Relaxed crystal structures

TeSeO (R-3m), relaxed in r2SCAN+rVV10:
{"group": "R-3m", "cell": {"a": 3.712, "c": 30.103}, "sites": [["Te", "6c", 0, 0, 0.2234], ["Se", "6c", 0, 0, 0.3852], ["O", "6c", 0, 0, 0.1356]]}

TeSeO (P21), relaxed in r2SCAN+rVV10:
{"group": "P2_1", "cell": {"a": 21.227, "b": 5.186, "c": 5.438, "beta": 87.58}, "sites": [["Te", "2a", 0.0683, 0.025, 0.112], ["Te", "2a", 0.0677, 0.4914, 0.6105], ["O", "2a", 0.0164, 0.6383, 0.927], ["O", "2a", 0.0169, 0.8776, 0.4292], ["O", "2a", 0.0929, 0.1939, 0.7916], ["O", "2a", 0.0942, 0.3214, 0.2926], ["Te", "2a", 0.2605, 0.2394, 0.9324], ["Se", "2a", 0.2938, 0.5662, 0.5966], ["Se", "2a", 0.2149, 0.8925, 0.6628], ["Te", "2a", 0.4124, 0.1481, 0.3976], ["Se", "2a", 0.4503, 0.4899, 0.0923], ["Se", "2a", 0.3724, 0.8233, 0.0806]]}

TeSeO (P1), relaxed in r2SCAN+rVV10:
{"group": "P1", "cell": {"a": 18.904, "b": 5.286, "c": 16.814, "alpha": 90.05, "beta": 88.14, "gamma": 85.18}, "sites": [["Te", "1a", 0.079, 0.02, 0.04], ["Te", "1a", 0.0788, 0.0197, 0.3742], ["Te", "1a", 0.0814, 0.0223, 0.7084], ["Te", "1a", 0.0806, 0.469, 0.2074], ["Te", "1a", 0.0822, 0.4699, 0.5404], ["Te", "1a", 0.0773, 0.4759, 0.8744], ["Te", "1a", 0.9283, 0.5682, 0.2968], ["Te", "1a", 0.9307, 0.5635, 0.6306], ["Te", "1a", 0.9251, 0.5715, 0.9633], ["Te", "1a", 0.9282, 1.0195, 0.1306], ["Te", "1a", 0.9278, 1.0171, 0.4646], ["Te", "1a", 0.9284, 1.0182, 0.7959], ["O", "1a", 0.0235, 0.649, 0.3091], ["O", "1a", 0.0258, 0.6503, 0.6418], ["O", "1a", 0.0206, 0.6508, 0.9759], ["O", "1a", 0.0232, 0.8759, 0.1415], ["O", "1a", 0.023, 0.8772, 0.4759], ["O", "1a", 0.0235, 0.8806, 0.8098], ["O", "1a", 0.9839, 0.1629, 0.0293], ["O", "1a", 0.9838, 0.163, 0.363], ["O", "1a", 0.9863, 0.1585, 0.6946], ["O", "1a", 0.9852, 0.3891, 0.1951], ["O", "1a", 0.9871, 0.3883, 0.5287], ["O", "1a", 0.9822, 0.3919, 0.8619], ["O", "1a", 0.1089, 0.181, 0.2713], ["O", "1a", 0.1118, 0.1834, 0.6051], ["O", "1a", 0.107, 0.1862, 0.9373], ["O", "1a", 0.1103, 0.2868, 0.1045], ["O", "1a", 0.1102, 0.2878, 0.4377], ["O", "1a", 0.1086, 0.2968, 0.7719], ["O", "1a", 0.8962, 0.7535, 0.0662], ["O", "1a", 0.8985, 0.7495, 0.3995], ["O", "1a", 0.9005, 0.7433, 0.7334], ["O", "1a", 0.8992, 0.8568, 0.2335], ["O", "1a", 0.8987, 0.8498, 0.5669], ["O", "1a", 0.8974, 0.8601, 0.899], ["Te", "1a", 0.341, 0.421, 0.1145], ["Te", "1a", 0.3532, 0.3869, 0.3626], ["Te", "1a", 0.3467, 0.3893, 0.6112], ["Te", "1a", 0.3343, 0.4254, 0.8613], ["Se", "1a", 0.2429, 0.7871, 0.1276], ["Se", "1a", 0.2538, 0.7494, 0.3742], ["Se", "1a", 0.2486, 0.7556, 0.6177], ["Se", "1a", 0.2371, 0.7909, 0.8815], ["Se", "1a", 0.2958, 1.0853, 0.2109], ["Se", "1a", 0.3026, 1.056, 0.4574], ["Se", "1a", 0.2937, 1.0608, 0.7045], ["Se", "1a", 0.2925, 1.0937, 0.961], ["Te", "1a", 0.499, 0.0548, 0.0771], ["Te", "1a", 0.5128, 0.0362, 0.3265], ["Te", "1a", 0.5091, 0.0372, 0.5783], ["Te", "1a", 0.4985, 0.0525, 0.8282], ["Se", "1a", 0.555, 0.3744, 0.2251], ["Se", "1a", 0.5589, 0.3647, 0.4784], ["Se", "1a", 0.5508, 0.3796, 0.7308], ["Se", "1a", 0.5438, 0.3918, 0.9781], ["Se", "1a", 0.4602, 0.7101, 0.2326], ["Se", "1a", 0.464, 0.7009, 0.482], ["Se", "1a", 0.4561, 0.714, 0.7307], ["Se", "1a", 0.4486, 0.7258, 0.9813], ["Te", "1a", 0.6613, 0.7054, 0.098], ["Te", "1a", 0.6726, 0.6584, 0.3489], ["Te", "1a", 0.6662, 0.6698, 0.6022], ["Te", "1a", 0.6618, 0.7052, 0.8526], ["Se", "1a", 0.7615, 0.3454, 0.108], ["Se", "1a", 0.7686, 0.2882, 0.3587], ["Se", "1a", 0.7638, 0.3014, 0.6023], ["Se", "1a", 0.761, 0.3418, 0.8565], ["Se", "1a", 0.712, 0.0326, 0.1903], ["Se", "1a", 0.7148, -0.0096, 0.4454], ["Se", "1a", 0.7145, 0.0057, 0.6932], ["Se", "1a", 0.7108, 0.0391, 0.9438]]}

TeSeO (P21/c), relaxed in r2SCAN+rVV10:
{"group": "P2_1/c", "cell": {"a": 7.365, "b": 5.534, "c": 6.711, "beta": 107.07}, "sites": [["Te", "4e", 0.2045, -0.0104, 0.4691], ["Se", "4e", 0.3445, 0.1161, 0.1443], ["O", "4e", 0.9534, 0.097, 0.3201]]}

TeSeO (P21), relaxed in r2SCAN+rVV10:
{"group": "P2_1", "cell": {"a": 5.196, "b": 4.396, "c": 70.037, "beta": 90.38}, "sites": [["Te", "2a", 0.2133, 0.7888, 0.0136], ["O", "2a", 1.0194, 0.6319, 0.034], ["O", "2a", 0.1381, 0.5069, 0.9941], ["Te", "2a", 0.7158, 1.3222, 0.0409], ["O", "2a", 0.6439, 0.602, 0.0606], ["O", "2a", 0.518, 0.4821, 0.0206], ["Te", "2a", 0.2923, 0.8183, 0.068], ["O", "2a", 0.4853, -0.0231, 0.0887], ["O", "2a", 0.3677, 0.1032, 0.0486], ["Te", "2a", 0.7992, 0.2807, 0.0954], ["O", "2a", 0.878, -0.0097, 0.1142], ["O", "2a", -0.0144, 0.1248, 0.0746], ["Te", "2a", 0.2342, 0.7902, 0.1212], ["O", "2a", 1.0417, 0.5893, 0.1412], ["O", "2a", 0.1564, 0.5054, 0.1019], ["Te", "2a", 0.6982, 0.527, 0.1519], ["O", "2a", 0.5716, 0.9118, 0.1554], ["O", "2a", 0.5194, 0.4628, 0.1283], ["Te", "2a", 0.1624, 0.9312, 0.1864], ["Se", "2a", 0.5074, 0.5848, 0.201], ["Se", "2a", 0.8289, 0.9387, 0.2133], ["Te", "2a", 0.1627, 0.42, 0.2416], ["Se", "2a", 0.5056, 1.0525, 0.2548], ["Se", "2a", 0.8237, 0.3988, 0.2683], ["Te", "2a", 0.166, 0.882, 0.2961], ["Se", "2a", 0.5084, 0.5161, 0.3096], ["Se", "2a", 0.8272, 0.8638, 0.3229], ["Te", "2a", 0.1689, 0.3468, 0.3506], ["Se", "2a", 0.5114, 0.9806, 0.3641], ["Se", "2a", 0.8301, 0.3281, 0.3774], ["Te", "2a", 0.1717, 0.811, 0.4052], ["Se", "2a", 0.5143, 0.4447, 0.4187], ["Se", "2a", 0.8331, 0.7913, 0.432], ["Te", "2a", 0.1758, 0.2714, 0.4598], ["Se", "2a", 0.5188, 0.9056, 0.4735], ["Se", "2a", 0.835, 0.25, 0.4862]]}

TeSeO (P21), relaxed in r2SCAN+rVV10:
{"group": "P2_1", "cell": {"a": 19.272, "b": 16.591, "c": 5.359, "beta": 93.59}, "sites": [["Te", "2a", 0.0705, 0.007, 0.1408], ["Te", "2a", 0.0717, 0.3357, 0.1407], ["Te", "2a", 0.0783, 0.675, 0.1377], ["Te", "2a", 0.0701, 0.1567, 0.6404], ["Te", "2a", 0.0775, 0.4853, 0.6395], ["Te", "2a", 0.0772, 0.8243, 0.6373], ["O", "2a", 0.0155, 0.2048, 0.9459], ["O", "2a", 0.0236, 0.5358, 0.9409], ["O", "2a", 0.0211, 0.8708, 0.9391], ["O", "2a", 0.0159, 0.2916, 0.445], ["O", "2a", 0.0238, 0.6266, 0.4399], ["O", "2a", 0.0169, 0.9598, 0.4473], ["O", "2a", 0.0984, 0.0642, 0.8327], ["O", "2a", 0.1002, 0.3907, 0.8291], ["O", "2a", 0.1068, 0.7337, 0.833], ["O", "2a", 0.0983, 0.1003, 0.3322], ["O", "2a", 0.1045, 0.4271, 0.3322], ["O", "2a", 0.107, 0.7668, 0.3323], ["Te", "2a", 0.2379, 0.1554, 0.0976], ["Te", "2a", 0.2553, 0.4132, 0.0917], ["Te", "2a", 0.2688, 0.6479, 0.1016], ["Te", "2a", 0.2474, 0.8924, 0.1025], ["Se", "2a", 0.289, 0.2474, 0.4525], ["Se", "2a", 0.3119, 0.4963, 0.456], ["Se", "2a", 0.3104, 0.7443, 0.4566], ["Se", "2a", 0.287, 0.9926, 0.454], ["Se", "2a", 0.333, 0.1581, 0.7846], ["Se", "2a", 0.352, 0.4035, 0.7863], ["Se", "2a", 0.3618, 0.6565, 0.7812], ["Se", "2a", 0.3401, 0.9091, 0.7846], ["Te", "2a", 0.4913, 0.1354, 0.5133], ["Te", "2a", 0.5039, 0.3852, 0.5006], ["Se", "2a", 0.5339, 1.0362, 0.87], ["Se", "2a", 0.5451, 0.287, 0.861], ["Se", "2a", 0.4433, 1.0386, 0.157], ["Se", "2a", 0.4546, 0.2875, 0.1496]]}

TeSeO (P-1), relaxed in r2SCAN+rVV10:
{"group": "P-1", "cell": {"a": 4.181, "b": 5.204, "c": 12.943, "alpha": 89.17, "beta": 81.79, "gamma": 84.91}, "sites": [["Te", "2i", 0.0723, 0.4525, 0.3347], ["Te", "2i", 0.3265, 0.758, 0.0504], ["Se", "2i", 0.3987, 0.7893, 0.4094], ["Se", "2i", 0.5215, 0.086, 0.27], ["O", "2i", 0.2489, 0.1061, 0.9782], ["O", "2i", 0.3587, 0.5823, 0.922]]}

TeO2 (C2/c), relaxed in r2SCAN+rVV10:
{"group": "C2/c", "cell": {"a": 7.236, "b": 4.925, "c": 5.256, "beta": 101}, "sites": [["Te", "4e", 0, 0.1785, 0.25], ["O", "8f", 0.1559, 0.0791, 0.6156]]}

TeSeO (P-1), relaxed in r2SCAN+rVV10:
{"group": "P-1", "cell": {"a": 4.321, "b": 5.244, "c": 72.352, "alpha": 87.2, "beta": 92.16, "gamma": 85.81}, "sites": [["Te", "2i", 0.0554, 0.2831, 0.0382], ["Te", "2i", 0.2955, 0.7801, 0.0188], ["O", "2i", 0.0065, 0.1235, 0.0152], ["O", "2i", 0.3445, 0.9398, 0.0419], ["O", "2i", 0.9152, 0.6283, 0.0237], ["O", "2i", 0.4357, 0.435, 0.0334], ["Te", "2i", 0.4045, 0.347, 0.0952], ["Te", "2i", 0.6463, 0.844, 0.076], ["O", "2i", 0.3569, 0.1873, 0.0722], ["O", "2i", 0.6945, 1.004, 0.099], ["O", "2i", 0.2653, 0.6923, 0.0807], ["O", "2i", 0.7854, 0.4988, 0.0905], ["Te", "2i", 0.7481, 0.4144, 0.1521], ["Te", "2i", 1.001, 0.9119, 0.1336], ["O", "2i", 0.6972, 0.2516, 0.1294], ["O", "2i", 0.0423, 0.0717, 0.1566], ["O", "2i", 0.6173, 0.7592, 0.1381], ["O", "2i", 0.136, 0.5592, 0.147], ["Te", "2i", 0.6905, 0.0554, 0.2029], ["Se", "2i", 1.0615, 0.3807, 0.2154], ["Se", "2i", 1.0758, 0.7036, 0.1909], ["Te", "2i", 0.1579, 0.0304, 0.257], ["Se", "2i", 0.5268, 0.3588, 0.2693], ["Se", "2i", 0.5478, 0.6848, 0.2447], ["Te", "2i", 0.6267, 0.0106, 0.3107], ["Se", "2i", 0.995, 0.3387, 0.3231], ["Se", "2i", 1.0161, 0.6649, 0.2984], ["Te", "2i", 0.0959, -0.0089, 0.3644], ["Se", "2i", 0.4635, 0.3193, 0.3768], ["Se", "2i", 0.4851, 0.6454, 0.3522], ["Te", "2i", 0.5627, 0.971, 0.4183], ["Se", "2i", 0.9333, 0.2993, 0.4306], ["Se", "2i", 0.9517, 0.6264, 0.4059], ["Te", "2i", 0.0343, 0.9556, 0.4713], ["Se", "2i", 0.3902, 0.2848, 0.484], ["Se", "2i", 0.4252, 0.6081, 0.4595]]}
